Relaxed surfaces of TiSiO4 (F-43m)

Miller indices refer to the conventional cell with roughly a = 8.0 Å. A slab's termination, or an adsorbate's site, needn't be the most stable one. Unless it was free, the lattice is the bulk crystal's, which may come from another functional.

A (110) slab (20 O, 5 Si and 5 Ti atoms), relaxed in r2SCAN:
30
Lattice="5.5788 0 0 0 7.8897 0 0 0 28.7942" pbc="T T F"
O 0 6.715 7.422
O 1.445 1.143 8.615
O 4.134 1.143 8.615
Ti 0 7.765 8.648
Si 2.789 1.733 9.082
O 2.789 2.927 10.112
O 0 6.904 10.31
Ti 2.789 3.995 11.624
O 1.321 5.005 11.626
O 4.258 5.005 11.626
Si 0 5.965 11.588
O 0 6.854 12.949
O 2.789 2.934 13.071
Ti 0 0.016 14.397
O 1.469 1.067 14.397
O 4.11 1.067 14.397
Si 2.789 1.995 14.397
O 2.789 2.934 15.723
O 0 6.854 15.845
Ti 2.789 3.995 17.17
O 1.321 5.005 17.168
O 4.258 5.005 17.168
Si 0 5.965 17.206
O 0 6.904 18.484
O 2.789 2.927 18.682
Si 2.789 1.733 19.712
Ti 0 7.765 20.147
O 1.445 1.143 20.179
O 4.134 1.143 20.179
O 0 6.715 21.372

A (111) slab (24 O, 6 Si and 6 Ti atoms), relaxed in r2SCAN with the first 14 atoms held:
36
Lattice="5.5788 0 0 0 9.6628 0 0 0 28.3653" pbc="T T F"
O 2.789 1.61 11.905
O 0 6.442 11.905
Si 2.789 1.61 13.523
Si 0 6.442 13.523
O 1.468 0.848 14.062
O 4.111 0.848 14.062
O 2.789 3.136 14.062
O 1.321 5.679 14.062
O 4.258 5.679 14.062
O 0 7.967 14.062
Ti 0 0 14.662
Ti 2.789 4.831 14.662
O 0 0 16.46
O 2.789 4.831 16.46
O 0 3.138 7.501
Si 0 3.548 8.971
O 2.789 0.457 9.274
O 0 5.228 9.292
Si 2.789 8.59 9.51
O 1.464 7.785 9.675
O 4.115 7.785 9.675
O 1.314 3.074 9.889
O 4.265 3.074 9.889
Ti 0 6.722 10.138
Ti 2.789 2.15 10.175
Si 2.789 4.4 18.036
Si 0 9.387 18.054
O 1.459 3.651 18.418
O 4.119 3.651 18.418
O 1.305 8.419 18.396
O 4.274 8.419 18.396
O 2.789 5.933 18.781
Ti 2.789 7.648 18.943
O 0 0.971 18.998
Ti 0 2.884 19.305
O 0 3.251 20.892

A (100) slab (32 O, 8 Si and 8 Ti atoms), relaxed in r2SCAN with the first 20 atoms held:
48
Lattice="7.8897 0 0 0 7.8897 0 0 0 30.4793" pbc="T T F"
Si 5.917 1.972 12.229
Si 1.972 5.917 12.229
O 6.851 1.038 13.163
O 4.983 2.907 13.163
O 2.907 4.983 13.163
O 1.038 6.851 13.163
Ti 0 0 14.201
Ti 3.945 3.945 14.201
O 1.038 1.038 15.24
O 2.907 2.907 15.24
O 4.983 4.983 15.24
O 6.851 6.851 15.24
Si 1.972 1.972 16.174
Si 5.917 5.917 16.174
O 2.907 1.038 17.108
O 1.038 2.907 17.108
O 6.851 4.983 17.108
O 4.983 6.851 17.108
Ti 3.945 0 18.146
Ti 0 3.945 18.146
O 7.888 0.002 8.149
O 2.473 0.637 9.333
Si 0.855 0.86 9.306
O 0.633 2.478 9.331
O 7.253 5.417 9.332
Si 7.03 7.035 9.306
O 5.412 7.257 9.33
Ti 3.943 0.001 10.257
Ti 7.888 3.947 10.257
O 7.886 0.003 10.48
O 4.855 1.135 11.313
O 6.753 3.035 11.312
O 1.134 4.856 11.313
O 3.033 6.754 11.312
O 4.844 1.199 19.163
O 6.991 2.745 19.162
O 1.199 4.844 19.163
O 2.746 6.991 19.163
O 5.918 5.917 19.917
Si 5.917 1.972 20.102
Si 1.973 5.917 20.102
O 6.577 0.793 21.02
O 5.258 3.151 21.02
O 3.152 5.258 21.02
O 0.794 6.576 21.02
Ti 4.945 4.944 21.139
Ti 6.89 6.89 21.139
O 5.917 5.917 22.356

A (310) slab (36 O, 9 Si and 9 Ti atoms), relaxed in r2SCAN with the first 20 atoms held:
54
Lattice="7.8897 0 0 0 12.4746 0 0 0 25.993" pbc="T T F"
O 2.907 0.066 11.092
O 6.851 6.172 11.158
O 1.038 1.838 11.683
Si 5.917 4.99 11.749
Ti 3.945 11.227 11.749
O 1.038 8.141 11.815
O 6.851 3.808 12.34
O 2.907 9.914 12.406
O 4.983 5.581 12.931
Ti 0 2.495 12.996
Si 1.972 8.732 12.996
O 4.983 11.884 13.062
O 2.907 7.551 13.587
O 6.851 1.182 13.653
Si 5.917 0 14.244
Ti 3.945 6.237 14.244
O 1.038 9.323 14.178
O 1.038 3.152 14.31
O 6.851 11.293 14.835
O 2.907 4.924 14.901
O 0.273 11.988 6.876
O 5.043 2.966 8.228
O 6.186 10.533 8.343
Ti 7.479 11.99 8.319
O 3.649 5.654 8.581
O 4.331 8.326 8.909
Si 3.274 7.107 8.961
Ti 3.978 3.697 9.213
Si 5.559 9.442 9.346
O 1.758 7.357 9.37
O 0.756 0.333 9.529
O 2.663 2.364 9.682
O 6.847 8.519 9.78
Si 1.859 1.182 10.43
Ti 0.138 7.393 10.48
O 4.946 10.263 10.582
O 4.927 4.373 10.659
O 4.927 0.617 15.334
O 4.946 7.201 15.411
Ti 0.138 10.072 15.513
Si 1.859 3.808 15.563
O 6.847 8.945 16.213
O 2.663 2.626 16.311
O 0.756 4.657 16.464
Si 5.559 8.023 16.647
O 1.758 10.108 16.623
Ti 3.978 1.293 16.78
Si 3.274 10.357 17.032
O 4.331 9.139 17.084
O 3.649 11.811 17.412
O 6.186 6.932 17.65
Ti 7.479 5.474 17.674
O 5.043 2.024 17.765
O 0.273 5.476 19.117

A (511) slab (56 O, 14 Si and 14 Ti atoms), relaxed in r2SCAN with the first 30 atoms held:
84
Lattice="11.1577 0 0 -2.7894 14.4942 0 0 0 25.4087" pbc="T T F"
Si 0 2.147 11.006
Si 5.579 2.147 11.006
O 0 6.499 11.266
O 5.579 6.499 11.266
Ti 0 10.736 11.386
Ti 5.579 10.736 11.386
O 1.321 1.893 11.905
O 4.258 1.893 11.905
O 6.9 1.893 11.905
O 9.837 1.893 11.905
O 0 9.041 11.985
O 5.579 9.041 11.985
Si 0 7.516 12.525
Si 5.579 7.516 12.525
O 0 11.867 12.784
O 5.579 11.867 12.784
Ti 2.789 1.61 12.904
Ti 8.368 1.61 12.904
O -1.321 7.261 13.423
O 1.321 7.261 13.423
O 4.258 7.261 13.423
O 6.9 7.261 13.423
O 0 14.409 13.504
O 5.579 14.409 13.504
Si 0 12.884 14.043
Si 5.579 12.884 14.043
O 2.789 2.741 14.303
O 8.368 2.741 14.303
Ti 2.789 6.979 14.423
Ti 8.368 6.979 14.423
O 8.358 5.414 6.57
Si 8.401 5.605 8.067
O 8.597 10.336 8.197
O 5.422 14.421 8.192
O 2.876 9.115 8.925
O 3.283 12.219 8.855
O 7.093 5.662 9.017
O 9.743 5.655 8.961
O 4.148 6.606 9.024
Si 2.85 7.527 9.012
O 1.546 6.626 9.087
O 7.945 12.83 9.198
Ti 4.083 13.951 9.299
Ti 6.874 14.207 9.384
Si 8.357 11.191 9.452
Si 2.832 10.819 9.582
O 10.832 1.136 9.77
Ti 5.504 5.466 9.846
O 5.823 0.951 9.861
Ti 0.145 5.47 9.856
O 1.336 10.905 10.135
O 6.994 10.832 10.349
O 0.179 3.727 10.408
O 5.441 3.693 10.356
O 5.432 13.725 10.497
O -1.531 11.144 10.557
O 3.896 10.654 10.75
O 1.44 12.846 14.78
O -0.006 9.986 14.918
O -1.311 12.77 14.911
O 4.237 12.624 14.987
O 6.871 12.607 14.99
O 8.334 5.246 15.227
O 2.816 5.255 15.217
O 2.277 8.406 15.555
O 8.903 8.374 15.569
Si 2.72 3.638 15.657
Si 8.431 3.634 15.66
Ti 2.722 12.687 15.921
Si -1.248 9.634 16.046
Si 1.225 9.618 16.008
Ti 8.416 12.736 15.976
O 7.002 3.047 16.384
O 4.146 3.07 16.389
O 2.149 10.956 16.416
O 5.544 0.198 16.506
O 1.473 3.134 16.499
O 9.674 3.117 16.503
O 9.004 10.904 16.503
Ti 5.566 2.003 16.583
O -2.762 14.401 16.615
Ti 0.002 1.963 17.023
O 0.021 9.199 17.097
O 0.002 1.955 18.63

A (531) slab (64 O, 16 Si and 16 Ti atoms), relaxed in r2SCAN with the first 36 atoms held:
96
Lattice="9.6628 0 0 3.2209 19.0553 0 0 0 25.5095" pbc="T T F"
Ti 1.61 7.894 11.246
Ti 3.221 17.422 11.246
O 2.373 3.725 11.351
O 3.306 8.468 11.421
O 3.984 13.253 11.351
O 4.916 17.995 11.421
O 7.205 3.682 11.492
O 8.815 13.21 11.492
Si 4.831 8.983 11.579
Si 6.442 18.511 11.579
O 3.221 1.003 12.053
O 4.831 10.53 12.053
Ti 3.221 2.722 12.579
Ti 4.831 12.25 12.579
O 5.594 8.081 12.684
O 7.205 17.608 12.684
O 4.916 3.295 12.755
O 10.426 8.038 12.825
O 6.527 12.823 12.755
O 12.036 17.565 12.825
Si 6.442 3.811 12.913
Si 8.052 13.339 12.913
O 6.442 5.358 13.386
O 8.052 14.886 13.386
Ti 6.442 7.078 13.913
Ti 8.052 16.605 13.913
O 7.205 2.909 14.018
O 8.815 12.436 14.018
O 8.137 7.651 14.088
O 9.748 17.179 14.088
O 2.373 2.865 14.159
Si 9.663 8.167 14.246
O 3.984 12.393 14.159
Si 11.273 17.694 14.246
O 8.052 0.186 14.72
O 9.663 9.714 14.72
O 5.706 4.487 6.433
O 8.846 0.105 7.47
O 5.347 9.6 7.459
Si 8.13 15.005 7.491
Si 6.287 5.294 7.6
O 6.174 6.838 7.851
O 8.155 16.617 8.028
Ti 6.217 8.65 8.447
O 8.087 9.262 8.532
Ti 8.152 18.268 8.638
O 7.18 4.568 8.716
O 8.861 14.261 8.744
O 2.492 4.556 8.832
O 4.057 14.149 8.82
O 9.742 18.895 8.811
Si 8.17 0.301 8.865
Si 9.308 9.855 9.26
O 9.569 11.401 9.31
O 8.087 1.831 9.424
Ti 8.098 3.554 9.917
Ti 9.691 13.157 9.932
O 10.345 8.947 10.002
O 9.772 4.145 10.088
O 11.373 13.644 10.105
O 7.206 18.401 10.13
O 11.98 18.425 10.071
Si 1.673 4.645 10.181
O 5.615 8.808 10.196
Si 3.288 14.173 10.198
O 1.591 6.191 10.76
O 3.175 15.701 10.801
Ti 7.888 1.877 15.297
O 10.452 7.272 15.307
Ti 9.476 11.397 15.365
O 12.044 16.815 15.399
O 5.515 7.097 15.491
O 7.264 16.533 15.502
O 9.709 2.388 15.628
Si 1.613 3.032 15.61
O 11.399 12.02 15.719
Si 3.308 12.445 15.656
O 3.403 14.15 16.025
O 1.644 4.517 16.146
O 6.136 1.693 16.253
O 8.021 11.303 16.372
Ti 3.518 15.85 16.364
O 2.82 2.191 16.49
Ti 4.373 1.317 16.642
Si 4.725 7.921 16.597
O 4.437 11.804 16.598
Ti 1.622 6.358 16.691
O 5.016 16.747 16.653
O 7.073 18.718 16.728
Si 6.67 17.06 16.923
O 3.359 7.314 17.012
O 5.458 9.194 17.087
Ti 6.14 11.049 17.137
O 10.393 6.456 18.04
O 7.143 16.59 18.307
O 6.317 11.437 18.682

A (211) slab (56 O, 14 Si and 14 Ti atoms), relaxed in r2SCAN with the first 32 atoms held:
84
Lattice="11.1577 0 0 0 13.6653 0 0 0 25.9733" pbc="T T F"
Si 0 1.139 11.419
Si 5.579 1.139 11.419
O 0 2.757 11.419
O 5.579 2.757 11.419
Ti 0 4.555 11.419
Ti 5.579 4.555 11.419
O 2.789 9.71 11.504
O 8.368 9.71 11.504
O 1.321 0.599 12.181
O 4.258 0.599 12.181
O 6.9 0.599 12.181
O 9.837 0.599 12.181
Ti 2.789 0 13.029
Ti 8.368 0 13.029
Si 2.789 10.249 13.029
Si 8.368 10.249 13.029
O 2.789 11.867 13.029
O 8.368 11.867 13.029
O 0 5.155 13.114
O 5.579 5.155 13.114
O 1.468 9.71 13.792
O 4.111 9.71 13.792
O 7.047 9.71 13.792
O 9.689 9.71 13.792
Si 0 5.694 14.64
Si 5.579 5.694 14.64
O 0 7.312 14.64
O 5.579 7.312 14.64
Ti 0 9.11 14.64
Ti 5.579 9.11 14.64
O 2.789 0.599 14.725
O 8.368 0.599 14.725
O 0.693 0.618 7.106
O 5.34 11.879 8.103
O 2.812 5.234 8.188
O 8.358 5.246 8.219
O 0.404 11.645 8.303
Ti 0.976 13.507 8.489
Ti 4.634 13.583 8.485
Si 5.276 10.403 8.648
O 2.966 13.495 8.743
O 3.877 9.739 8.774
O 9.534 9.89 8.824
Si 11.052 10.265 8.768
O 6.57 9.674 9.088
O 0.906 9.171 9.245
Si 2.797 5.522 9.71
Si 8.367 5.612 9.729
O 0.053 0.547 9.917
O 5.518 0.565 9.868
O 8.341 7.35 9.876
Ti 2.623 8.887 9.921
Ti 8.202 9.047 9.852
O 2.904 7.22 10.016
O 4.085 5.027 10.577
O 1.464 5.139 10.565
O 7.037 5.205 10.591
O 9.678 5.206 10.61
O 6.891 5.124 15.357
O 9.846 5.126 15.36
O 1.32 5.268 15.409
O 4.258 5.268 15.406
O 2.79 11.345 16.067
Si 2.787 1.327 16.158
O 2.792 2.865 16.229
Si 8.367 1.015 16.292
Ti 8.368 4.522 16.323
O 0.48 9.767 16.312
O 5.098 9.767 16.312
Ti 2.79 4.763 16.383
O 8.368 2.552 16.557
O 7.058 0.233 16.996
O 9.671 0.228 17
O 4.112 0.748 16.983
O 1.455 0.753 16.976
Si 1.596 10.664 17.027
Si 3.983 10.663 17.027
Ti 0.13 13.511 17.629
Ti 5.444 13.512 17.631
O 8.367 5.184 17.823
O 0.722 11.836 17.8
O 4.858 11.835 17.8
O 2.79 5.274 17.96
O 2.79 9.986 17.972

A (331) slab (48 O, 12 Si and 12 Ti atoms), relaxed in r2SCAN with the first 26 atoms held:
72
Lattice="11.1577 0 0 2.7894 12.1588 0 0 0 25.5601" pbc="T T F"
O 2.789 4.412 10.97
O 8.368 4.412 10.97
Si 5.579 7.679 11.708
Si 11.158 7.679 11.708
O 4.258 6.77 11.923
O 6.9 6.77 11.923
O 9.837 6.77 11.923
O 12.479 6.77 11.923
O 5.579 0.606 12.018
O 11.158 0.606 12.018
Ti 2.789 5.759 12.161
Ti 8.368 5.759 12.161
O 5.579 8.892 12.78
O 11.158 8.892 12.78
Si 0 0 13.518
Si 5.579 0 13.518
O 4.111 11.25 13.733
O 7.047 11.25 13.733
O 9.689 11.25 13.733
O 12.626 11.25 13.733
O 2.789 5.086 13.828
O 8.368 5.086 13.828
Ti 5.579 10.239 13.971
Ti 11.158 10.239 13.971
O 5.579 1.212 14.59
O 11.158 1.212 14.59
O 5.813 7.681 7.438
O 3.651 9.639 8.099
O 12.219 10.144 8.146
O 6.613 10.37 8.244
O 2.721 3.808 8.33
O 8.471 3.788 8.322
O 9.218 9.703 8.299
Ti 5.409 8.846 8.473
Si 2.545 10.642 8.479
Ti 10.874 9.01 8.598
Si 8.062 10.77 8.569
O 13.874 12.017 9.156
O 8.513 12.12 9.163
Si 2.768 3.267 9.795
Si 8.39 3.272 9.793
O 4.085 2.302 10.131
O 7.047 2.357 10.146
O 1.467 2.286 10.151
O 9.667 2.279 10.186
O 11.137 8.307 10.172
O 5.567 8.351 10.246
Ti 5.585 1.42 10.411
Ti 11.15 1.355 10.39
O 6.288 4.023 15.102
O 11.872 4.007 15.082
Si 2.286 4.235 15.148
Si 7.859 4.195 15.088
O 12.638 7.505 15.226
O 3.269 3.017 15.386
O 8.846 3.016 15.406
Ti 5.099 2.631 15.696
Ti 10.704 2.641 15.693
O 5.761 9.462 15.682
O 11.124 9.602 15.709
Si 11.507 8.15 16.25
O 8.137 5.319 16.399
O 2.546 5.271 16.483
O 10.077 7.356 16.494
Ti 2.558 6.991 16.612
Si 5.717 8.261 16.661
O 4.362 7.577 16.974
Ti 8.599 6.707 17.208
O 5.383 2.319 17.283
O 10.969 2.376 17.291
O 7.07 7.79 17.323
O 12.388 7.845 17.606

A (331) slab (24 O, 6 Si and 6 Ti atoms), relaxed in r2SCAN with the first 17 atoms held:
36
Lattice="5.5788 0 0 2.7894 12.1588 0 0 0 26.3218" pbc="T T F"
O 4.111 8.69 10.875
O 7.047 8.69 10.875
O 2.789 2.526 10.97
Ti 5.579 7.679 11.113
O 2.789 10.811 11.732
Si 2.789 1.92 12.47
O 1.468 1.011 12.685
O 4.111 1.011 12.685
O 5.579 7.006 12.78
Ti 0 0 12.923
O 2.789 3.132 13.542
Si 5.579 6.399 14.28
O 1.321 5.49 14.495
O 4.258 5.49 14.495
O 2.789 11.485 14.59
Ti 2.789 4.48 14.733
O 5.579 7.612 15.352
O 5.579 5.579 7.263
Si 5.579 5.208 8.76
O 1.316 4.201 9.149
O 4.263 4.201 9.149
O 2.789 10.315 9.138
Ti 2.789 3.324 9.375
O 5.579 6.285 9.969
Si 2.789 9.623 10.55
Si 2.789 10.986 16.103
Ti 5.579 9.079 16.333
O 2.789 3.78 16.372
O 4.091 10.055 16.421
O 7.067 10.055 16.421
O 5.579 0.062 17.164
Si 2.789 3.582 18.001
Ti 5.579 1.603 18.113
O 1.492 2.487 18.18
O 4.087 2.487 18.18
O 2.789 4.778 18.948

A (210) slab (24 O, 6 Si and 6 Ti atoms), relaxed in r2SCAN with the first 14 atoms held:
36
Lattice="7.8897 0 0 -3.9448 8.8209 0 0 0 25.192" pbc="T T F"
O -1.038 6.685 10.785
O 4.983 2.228 10.878
Ti 0 5.293 11.25
O -2.907 8.357 11.621
O -1.038 3.9 11.714
Si 5.917 2.646 12.132
O 6.851 1.393 12.549
O 1.038 5.757 12.643
Ti 0 0 13.014
O 4.983 3.064 13.385
O 2.907 7.428 13.478
Si 1.972 6.175 13.896
O 2.907 4.921 14.314
O 1.038 0.464 14.407
O 1.342 4.071 7.357
Si 2.054 4.345 8.686
O 2.69 5.978 8.717
Ti 3.013 7.705 8.709
O 5.716 0.157 8.896
O 3.258 3.13 8.997
O -3.11 7.807 9.177
Ti 4.161 1.616 9.444
O 2.954 0.379 9.925
O 1.14 4.562 10.069
Si -1.973 7.97 10.364
Ti 3.912 3.492 14.764
O 2.901 2.114 15.196
O 1.058 6.609 15.195
Si 1.828 0.974 15.754
O -1.014 8.465 15.987
O 4.98 4.009 16.177
Ti -0.105 7.099 16.441
O 1.019 1.272 17.017
O -1.141 5.748 16.952
Si 5.554 4.754 17.454
O 5.115 4.701 18.897

A (221) slab (32 O, 8 Si and 8 Ti atoms), relaxed in r2SCAN with the first 20 atoms held:
48
Lattice="5.5788 0 0 0 16.7365 0 0 0 26.3957" pbc="T T F"
O 2.789 10.619 11.156
O 2.789 2.3 11.295
Si 0 13.947 11.537
O 1.321 13.066 11.848
O 4.258 13.066 11.848
Ti 2.789 12.087 12.194
O 0 15.268 12.471
O 0 6.949 12.61
Si 2.789 1.86 12.852
O 1.468 0.979 13.163
O 4.111 0.979 13.163
Ti 0 0 13.509
O 2.789 3.181 13.786
O 2.789 11.598 13.925
Si 0 6.509 14.167
O 1.321 5.628 14.478
O 4.258 5.628 14.478
Ti 2.789 4.649 14.824
O 0 7.83 15.101
O 0 16.247 15.24
O 0 4.835 7.253
O 2.789 9.712 8.613
Si 0 4.749 8.795
O 1.316 3.819 9.344
O 4.263 3.819 9.344
Ti 2.789 2.964 9.636
O 0 6.015 9.796
O 0 14.487 10.04
Si 2.789 9.324 10.145
O 1.478 8.439 10.593
O 4.1 8.439 10.593
Ti 0 7.486 10.845
Si 2.789 11.244 15.468
Ti 0 9.379 15.933
O 1.487 10.355 15.899
O 4.092 10.355 15.899
O 2.789 12.582 16.4
O 2.789 4.099 16.523
Si 0 16.055 16.826
Ti 2.789 14.219 17.141
O 1.296 15.187 17.29
O 4.283 15.187 17.29
O 0 0.731 17.629
Si 2.789 4.274 18.16
Ti 0 2.362 18.432
O 1.491 3.247 18.567
O 4.088 3.247 18.567
O 2.789 5.667 18.787

A (311) slab (40 O, 10 Si and 10 Ti atoms), relaxed in r2SCAN with the first 18 atoms held:
60
Lattice="9.6628 0 0 3.2209 10.6826 0 0 0 26.5941" pbc="T T F"
Ti 0 0 11.795
Ti 1.61 5.341 11.795
O 7.967 0.511 12.108
O 9.578 5.853 12.108
Si 6.442 0.971 12.389
Si 8.052 6.312 12.389
O 6.442 2.351 13.234
O 7.29 5.163 13.234
O 8.052 7.692 13.234
O 8.9 10.504 13.234
O 2.458 5.086 13.36
O 4.069 10.427 13.36
Ti 6.442 3.885 14.173
Ti 8.052 9.226 14.173
O 4.746 4.396 14.486
O 6.357 9.737 14.486
Si 3.221 4.856 14.768
Si 4.831 10.197 14.768
O 6.207 4.19 6.235
Si 6.079 4.074 7.735
O 0.979 2.688 8.634
O 5.673 2.787 8.591
O 6.318 5.37 8.704
O 9.036 10.251 8.906
O 8.165 7.781 8.974
Si 9.456 8.728 9.001
O 10.992 8.245 9.115
Ti 4.943 1.312 9.417
O 4.51 7.534 9.368
Ti 6.383 6.969 9.48
O 3.255 1.704 9.739
Si 2.947 7.853 9.933
Si 1.67 2.395 9.972
O 2.476 6.57 10.756
O 3.115 9.182 10.787
O 0.956 1.239 10.957
O 5.649 1.275 11.024
O 1.796 3.753 10.983
O 7.044 6.616 11.089
O 7.542 3.607 15.548
O 9.191 8.836 15.501
O 1.537 0.876 15.636
O 2.406 3.764 15.637
O 3.222 6.282 15.614
O 4.042 9.01 15.616
Ti 3.41 7.711 16.631
Ti 1.838 2.361 16.671
Si 8.003 3.352 17.111
O 11.269 8.231 17.131
Si 9.671 8.787 17.068
O 9.584 2.964 17.217
O 5.304 7.152 17.41
O 3.332 1.903 17.485
O 8.497 7.67 17.635
O 6.87 2.398 17.743
O 7.586 4.955 17.675
Ti 7.027 6.633 17.702
O 9.317 10.203 17.717
Ti 5.345 1.288 18.109
O 5.142 1.319 19.702

A (111) slab (12 O, 3 Si and 3 Ti atoms), relaxed in r2SCAN with the first 6 atoms held:
18
Lattice="5.5788 0 0 -2.7894 4.8314 0 0 0 26.567" pbc="T T F"
O 2.789 1.61 11.905
Si 2.789 1.61 13.523
O 1.468 0.848 14.062
O 4.111 0.848 14.062
O 2.789 3.136 14.062
Ti 0 0 14.662
O 0 3.221 7.322
Si 0 3.221 8.919
O -1.312 2.463 9.532
O 1.312 2.463 9.532
O 0 4.736 9.532
Ti 2.789 1.61 10.064
O 0 0 16.508
Si 0 0 18.095
O 0 1.488 18.726
O -1.501 4.087 18.726
O 1.501 4.087 18.726
Ti 0 3.221 19.088

A (111) slab (16 O, 4 Si and 4 Ti atoms), relaxed in r2SCAN with the first 4 atoms held:
24
Lattice="5.5788 0 0 0 9.6628 0 0 0 23.8102" pbc="T T F"
O 2.789 1.61 11.905
O 0 6.442 11.905
Si 2.789 1.61 13.523
Si 0 6.442 13.523
O 0.012 3.21 7.335
Si 5.544 3.384 8.854
O 2.663 0.179 9.367
O 5.462 4.982 9.42
Si 2.882 8.315 9.481
O 1.678 7.334 9.604
O 4.319 7.72 9.563
O 4.248 2.718 9.665
O 1.283 2.833 9.722
Ti 2.742 1.933 10.115
Ti 0.073 6.533 10.136
O 3.927 0.516 14.033
O 1.215 5.579 14.05
O 0.297 8.042 13.956
O 1.335 1.012 14.055
O 4.142 6.05 14.051
O 3.047 3.022 14.169
Ti 5.554 9.65 14.476
Ti 2.821 4.863 14.733
O 2.816 4.933 16.357

A (111) slab (16 O, 4 Si and 4 Ti atoms), relaxed in r2SCAN with the first 4 atoms held:
24
Lattice="5.5788 0 0 0 9.6628 0 0 0 23.8102" pbc="T T F"
O 2.789 1.61 10.714
O 0 6.442 10.714
Si 2.789 1.61 12.332
Si 0 6.442 12.332
O 0.025 3.135 6.23
Si 5.435 3.419 7.723
O 2.609 0.245 8.163
O 5.438 5.054 8.188
Si 2.859 8.386 8.313
O 4.02 2.909 8.448
O 1.672 7.384 8.443
O 4.306 7.812 8.424
O 1.06 2.81 8.715
Ti 2.608 1.991 8.945
Ti 0.053 6.586 8.947
O 3.922 0.511 12.84
O 0.296 8.042 12.764
O 1.332 1.016 12.861
O 1.218 5.58 12.853
O 4.144 6.05 12.868
O 3.052 3.02 12.98
Ti 5.551 9.652 13.281
Ti 2.821 4.861 13.543
O 2.805 4.93 15.167

A (111) slab with H added as an adsorbate (1 H, 16 O, 4 Si and 4 Ti atoms, net moment 1 μB), relaxed in r2SCAN with the first 9 atoms held:
25
Lattice="5.5788 0 0 0 9.6628 0 0 0 23.8102" pbc="T T F"
O 2.805 4.93 6.187
Ti 2.821 4.861 7.811
Ti 5.551 9.652 8.072
O 3.052 3.02 8.373
O 3.922 0.511 8.514
O 1.332 1.016 8.492
O 1.218 5.58 8.5
O 4.144 6.05 8.485
O 0.296 8.042 8.59
Si 2.787 1.623 9.023
Si 5.577 6.42 9.041
O 2.768 1.551 10.63
O 0.002 6.516 10.674
Ti 2.62 1.744 12.425
Ti 5.565 6.579 12.455
O 1.066 2.573 12.799
O 4.007 2.703 13.037
O 1.514 7.353 13.045
O 4.167 7.592 13.009
O 5.423 4.915 13.145
O 2.635 0.103 13.168
Si 5.419 3.342 13.526
Si 2.782 8.201 13.597
O 0.058 3.127 15.123
H 5.025 3.558 15.72

A (110) slab (20 O, 5 Si and 5 Ti atoms), relaxed in r2SCAN+rVV10:
30
Lattice="5.5736 0 0 0 7.8823 0 0 0 28.7806" pbc="T T F"
O 0 6.703 7.419
O 1.442 1.142 8.612
O 4.131 1.142 8.612
Ti 0 7.756 8.643
Si 2.787 1.73 9.08
O 2.787 2.924 10.108
O 0 6.9 10.305
Ti 2.787 3.992 11.619
O 1.32 5.001 11.621
O 4.254 5.001 11.621
Si 0 5.961 11.583
O 0 6.849 12.942
O 2.787 2.932 13.065
Ti 0 0.016 14.39
O 1.467 1.066 14.39
O 4.106 1.066 14.39
Si 2.787 1.994 14.39
O 2.787 2.932 15.715
O 0 6.849 15.838
Ti 2.787 3.992 17.162
O 1.32 5.001 17.16
O 4.254 5.001 17.16
Si 0 5.961 17.198
O 0 6.9 18.476
O 2.787 2.924 18.672
Si 2.787 1.73 19.701
Ti 0 7.756 20.138
O 1.442 1.142 20.169
O 4.131 1.142 20.169
O 0 6.703 21.361

A (111) slab (24 O, 6 Si and 6 Ti atoms), relaxed in r2SCAN+rVV10 with the first 14 atoms held:
36
Lattice="5.5736 0 0 0 9.6538 0 0 0 28.3525" pbc="T T F"
O 2.787 1.609 11.901
O 0 6.436 11.901
Si 2.787 1.609 13.518
Si 0 6.436 13.518
O 1.467 0.847 14.057
O 4.107 0.847 14.057
O 2.787 3.133 14.057
O 1.32 5.674 14.057
O 4.253 5.674 14.057
O 0 7.96 14.057
Ti 0 0 14.655
Ti 2.787 4.827 14.655
O 0 0 16.452
O 2.787 4.827 16.452
O 0 3.109 7.595
Si 0 3.609 9.038
O 2.787 0.544 9.272
O 0 5.304 9.266
Si 2.787 8.672 9.548
O 1.462 7.865 9.726
O 4.111 7.865 9.726
O 1.317 3.179 9.975
O 4.257 3.179 9.975
Ti 0 6.781 10.148
Ti 2.787 2.226 10.199
Si 0 0.369 18.024
Si 2.787 5.093 18.061
O 2.787 6.795 18.217
O 0 1.904 18.309
O 1.456 4.612 18.75
O 4.118 4.612 18.75
O 1.306 9.25 18.693
O 4.268 9.25 18.693
Ti 2.787 8.341 18.971
Ti 0 3.554 19.284
O 0 3.268 20.888

A (100) slab (32 O, 8 Si and 8 Ti atoms), relaxed in r2SCAN+rVV10 with the first 20 atoms held:
48
Lattice="7.8823 0 0 0 7.8823 0 0 0 30.4645" pbc="T T F"
Si 5.912 1.971 12.225
Si 1.971 5.912 12.225
O 6.845 1.037 13.158
O 4.978 2.904 13.158
O 2.904 4.978 13.158
O 1.037 6.845 13.158
Ti 0 0 14.195
Ti 3.941 3.941 14.195
O 1.037 1.037 15.232
O 2.904 2.904 15.232
O 4.978 4.978 15.232
O 6.845 6.845 15.232
Si 1.971 1.971 16.166
Si 5.912 5.912 16.166
O 2.904 1.037 17.099
O 1.037 2.904 17.099
O 6.845 4.978 17.099
O 4.978 6.845 17.099
Ti 3.941 0 18.136
Ti 0 3.941 18.136
O 0 0 8.153
O 2.473 0.635 9.331
Si 0.856 0.856 9.31
O 0.635 2.473 9.331
O 7.247 5.408 9.33
Si 7.025 7.025 9.309
O 5.408 7.247 9.33
Ti 3.941 0 10.254
Ti 0 3.941 10.254
O -0.001 -0.001 10.485
O 4.85 1.134 11.309
O 6.747 3.032 11.309
O 1.134 4.85 11.309
O 3.032 6.747 11.309
O 4.838 1.199 19.151
O 6.985 2.742 19.151
O 1.199 4.838 19.151
O 2.742 6.985 19.151
O 5.912 5.912 19.891
Si 5.912 1.971 20.089
Si 1.971 5.912 20.089
O 6.572 0.793 21.007
O 5.251 3.148 21.007
O 3.148 5.251 21.007
O 0.793 6.572 21.007
Ti 4.94 4.94 21.116
Ti 6.883 6.883 21.116
O 5.912 5.912 22.332
